Relaxed structures from a DFT study of amorphous Rh80C20; melt-quenched

They can include metastable forms, forms that only their symmetry keeps from distorting, and reference structures, such as a clean host or a free molecule. Many lattices were held, and may come from another functional. Learned potentials proposed many of the starting structures, and made any amorphous part.

A cell of the glass (28 C and 112 Rh atoms), relaxed in PBEsol with its volume free:
140
Lattice="12.0775 0 0 0 12.0775 0 0 0 12.0775" pbc="T T T"
Rh 0.534 10.466 0.067
Rh 2.119 2.734 0.187
Rh 4.549 3.508 0.192
Rh 2.767 5.548 0.221
Rh 7.543 8.979 0.179
Rh 6.884 2.274 0.458
Rh 2.218 8.169 0.45
Rh 9.991 9.965 0.467
Rh 11.921 0.913 0.73
C 5.717 9.494 0.66
Rh 7.962 11.834 0.689
C 11.427 6.561 0.84
Rh 9.55 7.382 0.903
Rh 9.644 2.443 1.094
Rh 10.488 4.899 1.447
Rh 5.135 5.929 1.398
C 3.485 7 1.468
Rh 7.966 4.642 1.633
Rh 11.966 8.356 1.723
Rh 2.085 0.257 1.755
Rh 5.181 11.165 1.825
C 8.203 1.387 1.866
Rh 0.262 3.127 1.996
Rh 0.825 5.746 1.991
Rh 4.151 1.674 2.092
Rh 4.655 8.591 2.054
Rh 7.232 7.333 2.224
Rh 3.054 4.082 2.303
C 9.533 10.471 2.303
Rh 5.722 3.693 2.535
Rh 11.531 10.965 2.468
Rh 2.161 9.806 2.597
Rh 7.622 9.921 2.596
C 0.323 0.748 2.718
Rh 6.6 1.143 2.979
Rh 9.178 0.16 3.104
Rh 9.339 6.323 3.345
Rh 2.77 6.982 3.327
C 1.149 8.132 3.262
C 4.099 10.125 3.262
Rh 9.923 8.92 3.455
Rh 8.611 2.926 3.622
Rh 1.914 2.17 3.808
Rh 11.085 4.327 3.903
Rh 11.714 6.95 3.997
Rh 11.224 1.645 4.057
Rh 7.085 5.244 4.066
Rh 5.414 7.2 4.057
Rh 3.72 11.89 4.055
C 3.196 3.617 4.25
Rh 5.726 9.911 4.433
Rh 1.041 11.853 4.351
C 9.133 4.655 4.509
Rh 1.609 4.913 4.455
Rh 4.7 2.306 4.614
Rh 4.593 4.915 4.721
Rh 0.445 9.35 4.713
C 7.41 1.754 4.764
Rh 7.738 7.996 4.808
Rh 3.197 9.261 5.001
Rh 8.247 10.587 5.144
Rh 10.711 11.124 5.181
Rh 6.343 0.269 5.53
Rh 9.012 0.96 5.719
C 4.362 0.717 5.766
Rh 0.374 3.207 5.879
Rh 6.892 3.322 5.857
Rh 1.378 7.194 5.867
Rh 10.294 8.112 5.942
Rh 9.826 3.401 5.984
Rh 8.762 5.856 6.041
Rh 3.85 6.934 6.043
Rh 11.4 5.579 6.248
Rh 2.419 0.83 6.254
Rh 2.873 3.544 6.34
C 7.231 9.359 6.252
Rh 6.276 6.277 6.453
C 11.374 9.667 6.52
Rh 11.756 0.928 6.616
C 2.74 10.157 6.649
Rh 5.462 8.811 6.86
Rh 4.359 11.152 6.956
Rh 0.958 10.708 7.062
Rh 4.733 1.9 7.37
C 0.585 6.39 7.475
Rh 8.144 8.156 7.537
Rh 9.811 10.364 7.642
Rh 2.651 8.552 7.713
Rh 7.08 10.813 7.705
Rh 7.323 1.376 7.759
C 6.43 3.149 7.838
Rh 2.432 5.647 7.837
Rh 4.974 4.505 7.948
Rh 12.04 8.274 7.99
Rh 8.359 3.82 8.103
Rh 1.581 2.282 8.228
Rh 11.19 3.692 8.297
Rh 9.825 1.148 8.358
C 3.152 3.728 8.371
Rh 9.909 6.28 8.357
C 11.749 1.807 8.544
Rh 4.646 7.089 8.563
C 8.563 11.746 8.663
Rh 2.761 12.037 8.819
Rh 7.172 6.1 8.913
Rh 5.333 0.231 9.241
Rh 0.083 12.049 9.239
C 9.724 4.549 9.329
Rh 0.259 5.867 9.331
Rh 4.257 9.873 9.379
Rh 6.575 8.666 9.548
C 10.86 7.773 9.553
Rh 3.681 2.244 9.801
Rh 1.586 9.845 9.765
Rh 6.267 3.152 9.897
Rh 11.092 9.749 10.045
Rh 2.243 4.334 10.092
Rh 2.453 7.144 10.088
Rh 8.481 10.37 10.071
Rh 7.768 0.817 10.242
C 5.93 6.904 10.257
Rh 9.044 7.908 10.277
Rh 9.379 2.889 10.463
Rh 0.117 2.46 10.555
Rh 4.769 5.354 10.571
C 3.025 8.953 10.806
Rh 9.889 5.487 11.034
Rh 1.872 0.452 11.123
Rh 10.24 12.064 11.051
C 7.643 3.562 11.206
Rh 5.974 10.718 11.201
Rh 11.925 7.517 11.268
Rh 4.764 8.072 11.513
C 6.44 0.508 11.616
C 10.642 1.817 11.564
C 8.142 4.761 11.746
Rh 7.182 6.441 11.739
Rh 4.532 0.858 11.808
Rh 0.314 4.724 11.76
Rh 3.274 10.57 11.992

A cell of the glass (28 C and 112 Rh atoms), relaxed in PBEsol with its volume free:
140
Lattice="12.075 0 0 0 12.075 0 0 0 12.075" pbc="T T T"
Rh 0.526 10.489 0.09
Rh 2.116 2.675 0.171
Rh 4.532 3.5 0.168
Rh 2.796 5.528 0.189
Rh 7.545 8.996 0.185
Rh 6.866 2.269 0.438
Rh 9.978 10.017 0.438
Rh 2.225 8.156 0.457
Rh 7.96 11.847 0.647
C 5.726 9.517 0.693
Rh 11.987 0.986 0.808
C 11.368 6.649 0.881
Rh 9.513 7.426 0.932
Rh 9.651 2.468 1.161
Rh 5.141 5.938 1.354
Rh 10.529 4.948 1.474
C 3.481 6.982 1.477
Rh 7.978 4.646 1.638
Rh 2.147 0.172 1.73
Rh 11.948 8.432 1.743
C 8.18 1.381 1.831
Rh 5.156 11.176 1.838
Rh 0.876 5.895 1.874
Rh 0.336 3.254 2.025
Rh 4.157 1.674 2.087
Rh 4.645 8.596 2.052
Rh 7.215 7.343 2.218
Rh 3.004 4.043 2.268
C 9.47 10.473 2.279
Rh 5.691 3.715 2.505
Rh 11.482 10.977 2.474
Rh 2.175 9.74 2.634
Rh 7.552 9.951 2.6
C 0.416 0.668 2.76
Rh 6.591 1.178 2.967
Rh 9.136 0.166 3.09
C 1.136 8.032 3.24
C 4.079 10.105 3.3
Rh 9.29 6.297 3.367
Rh 2.808 6.956 3.356
Rh 9.857 8.907 3.413
Rh 8.593 2.94 3.636
Rh 1.918 2.076 3.789
Rh 10.983 4.257 3.919
Rh 11.261 1.595 4.018
Rh 11.681 6.869 3.966
Rh 5.413 7.209 4.04
Rh 7.034 5.217 4.072
Rh 3.764 11.905 4.062
C 3.15 3.607 4.217
Rh 1.501 4.862 4.351
Rh 1.081 11.739 4.372
Rh 5.675 9.895 4.487
Rh 4.699 2.353 4.608
C 9.053 4.658 4.561
Rh 4.509 4.955 4.673
Rh 0.383 9.264 4.657
C 7.428 1.778 4.77
Rh 7.715 8.001 4.817
Rh 3.106 9.337 5.098
Rh 8.24 10.57 5.147
Rh 10.704 11.086 5.17
Rh 6.376 0.279 5.484
Rh 9.046 0.949 5.696
C 4.397 0.763 5.76
Rh 1.365 7.157 5.839
Rh 0.324 3.177 5.869
Rh 6.884 3.331 5.89
Rh 10.288 8.112 5.901
Rh 9.764 3.406 6.034
Rh 3.839 6.985 6.03
Rh 8.722 5.874 6.079
Rh 2.446 0.801 6.23
Rh 11.368 5.555 6.234
Rh 2.819 3.564 6.282
C 7.216 9.357 6.269
Rh 6.23 6.269 6.437
C 11.368 9.656 6.515
Rh 11.778 0.878 6.588
C 2.876 10.196 6.825
Rh 5.45 8.829 6.903
Rh 1.009 10.667 7.022
Rh 4.48 11.234 7.001
Rh 4.702 1.942 7.382
C 0.561 6.363 7.453
Rh 8.161 8.176 7.544
Rh 7.319 1.358 7.718
Rh 2.628 8.518 7.734
Rh 9.837 10.372 7.671
Rh 7.108 10.804 7.73
Rh 2.42 5.641 7.824
C 6.403 3.123 7.859
Rh 4.959 4.512 7.966
Rh 12.024 8.263 7.962
Rh 1.587 2.264 8.179
Rh 8.345 3.791 8.164
Rh 9.835 1.203 8.333
C 3.144 3.707 8.323
Rh 11.203 3.716 8.308
Rh 9.901 6.27 8.37
C 11.755 1.816 8.523
Rh 4.663 7.09 8.568
C 8.589 11.779 8.657
Rh 2.763 12.014 8.795
Rh 7.184 6.109 8.882
Rh 0.081 11.999 9.136
Rh 5.356 0.267 9.273
Rh 0.265 5.902 9.338
C 9.731 4.546 9.355
Rh 4.276 9.853 9.367
C 10.913 7.741 9.565
Rh 6.617 8.677 9.573
Rh 3.648 2.224 9.818
Rh 1.598 9.834 9.786
Rh 6.242 3.156 9.91
Rh 2.228 4.31 10.058
Rh 2.477 7.12 10.089
Rh 11.112 9.74 10.052
Rh 8.515 10.418 10.104
Rh 7.819 0.863 10.216
C 5.959 6.904 10.247
Rh 9.096 7.944 10.283
Rh 0.126 2.395 10.516
Rh 9.426 2.9 10.513
Rh 4.787 5.36 10.561
C 3.049 8.915 10.797
Rh 10.324 0.051 11.054
Rh 1.854 0.395 11.088
Rh 9.889 5.509 11.058
C 7.651 3.552 11.193
Rh 5.968 10.719 11.206
Rh 11.94 7.513 11.305
C 6.421 0.531 11.523
Rh 4.789 8.073 11.509
C 10.684 1.865 11.659
Rh 0.301 4.653 11.734
Rh 7.227 6.447 11.712
Rh 4.514 0.842 11.804
C 8.145 4.745 11.752
Rh 3.286 10.54 11.967

A cell of the glass (28 C and 112 Rh atoms), relaxed in PBEsol with its volume free:
140
Lattice="12.1147 0 0 0 12.1147 0 0 0 12.1147" pbc="T T T"
Rh 6.185 0.868 0.135
Rh 10.974 1.512 0.114
Rh 8.954 6.679 0.285
Rh 9.978 4.116 0.469
Rh 1.598 1.554 0.555
Rh 1.874 8.44 0.61
Rh 6.472 10.527 0.646
Rh 5.145 5.046 0.713
C 11.396 5.481 0.661
Rh 8.997 9.437 0.716
Rh 11.383 7.505 0.776
Rh 6.39 7.714 0.855
Rh 4.209 2.35 1.18
Rh 0.504 3.954 1.215
C 0.816 10.061 1.168
Rh 9.143 11.979 1.199
Rh 4.258 9.394 1.45
C 3.082 0.74 1.616
Rh 6.798 3.011 1.578
Rh 11.717 11.618 1.556
Rh 3.712 6.893 1.743
C 10.303 8.692 1.927
Rh 9.308 2.3 2.078
Rh 2.951 4.404 2.144
Rh 7.369 5.617 2.069
Rh 2.249 11.038 2.09
Rh 1.176 6.422 2.236
Rh 4.861 12.029 2.163
C 5.03 3.738 2.377
Rh 0.03 1.855 2.647
Rh 7.283 0.633 2.718
Rh 10.789 5.418 2.675
Rh 0.053 9.15 2.726
C 6.969 7.468 2.838
Rh 9.079 7.503 2.899
Rh 7.11 9.512 2.896
Rh 9.742 10.188 3.175
Rh 2.51 8.528 3.336
Rh 2.815 1.112 3.567
Rh 8.389 4.134 3.591
Rh 10.092 0.542 3.69
Rh 0.88 4.175 3.748
Rh 5.199 5.166 3.728
Rh 5.151 7.847 3.67
Rh 5.713 2.643 3.976
Rh 4.122 10.373 4.019
Rh 0.473 11.826 4.11
Rh 10.603 3.183 4.177
Rh 2.843 6.12 4.185
C 10.385 6.712 4.191
C 6.192 10.596 4.243
C 11.429 10.163 4.313
Rh 3.141 3.465 4.519
Rh 0.238 6.464 4.792
Rh 7.24 6.697 4.766
Rh 5.592 0.282 4.913
Rh 8.177 1.896 4.869
Rh 8 11.235 4.861
C 3.592 12.06 4.942
Rh 1.043 2.014 5.163
C 1.814 7.692 5.172
Rh 10.633 8.421 5.185
Rh 1.003 9.553 5.344
Rh 9.811 5.4 5.433
C 5.549 7.634 5.589
Rh 7.041 4.251 5.71
Rh 5.903 9.548 5.905
Rh 10.56 11.004 5.875
Rh 10.784 1.413 6.035
Rh 3.585 8.14 6.026
Rh 11.924 4.028 6.211
Rh 3.549 1.345 6.35
Rh 2.13 5.248 6.436
Rh 8.305 8.768 6.4
Rh 4.581 3.85 6.452
Rh 3.181 10.784 6.494
Rh 6.435 1.932 6.805
Rh 5.499 6.258 6.919
C 10.013 9.427 6.949
C 1.326 10.451 7.018
Rh 8.399 0.237 7.143
Rh 0.929 0.252 7.191
Rh 9.033 3.24 7.163
Rh 8.16 6.203 7.199
Rh 1.105 7.652 7.155
C 3.754 5.395 7.439
Rh 5.658 11.678 7.522
Rh 1.83 2.984 7.56
C 9.788 1.503 7.693
Rh 10.527 7.854 8.018
C 2.547 1.157 8.12
C 5.368 3.031 8.057
Rh 10.784 5.146 8.115
C 0.027 6.543 8.328
Rh 11.51 2.453 8.352
C 8.814 4.822 8.426
Rh 6.743 8.033 8.352
Rh 4.44 9.508 8.385
Rh 3.349 6.941 8.583
Rh 7.595 10.388 8.581
Rh 10.302 10.545 8.579
Rh 0.699 9.929 8.714
Rh 6.863 4.082 8.797
Rh 4.491 1.522 8.936
Rh 3.906 4.224 9.059
Rh 1.205 5.113 9.072
Rh 2.834 11.508 9.124
C 4.979 7.822 9.221
Rh 7.071 1.27 9.417
Rh 9.671 0.864 9.571
Rh 8.551 6.403 9.741
Rh 0.109 0.283 9.785
Rh 9.468 3.605 9.932
Rh 0.43 7.655 9.892
Rh 2.15 1.989 10.002
C 9.129 10.015 10.073
Rh 5.504 11.339 10.144
Rh 5.789 6.218 10.194
Rh 2.571 8.907 10.209
C 11.17 1.972 10.293
C 7.405 3 10.425
Rh 10.24 8.441 10.631
Rh 7.587 8.798 10.712
Rh 0.112 3.511 10.821
Rh 10.89 5.826 10.754
Rh 5.446 3.012 10.925
C 4.434 4.811 10.937
C 1.697 0.377 11.034
Rh 4.994 8.776 11.031
Rh 8.054 11.468 10.951
Rh 3.478 6.63 11.322
C 7.298 6.819 11.338
Rh 10.578 10.959 11.324
Rh 1.099 10.646 11.442
Rh 2.746 3.975 11.599
Rh 7.529 4.637 11.653
Rh 8.433 1.962 11.777
Rh 1.131 5.979 11.756
Rh 3.572 12.099 11.774
C 4.679 10.498 11.911
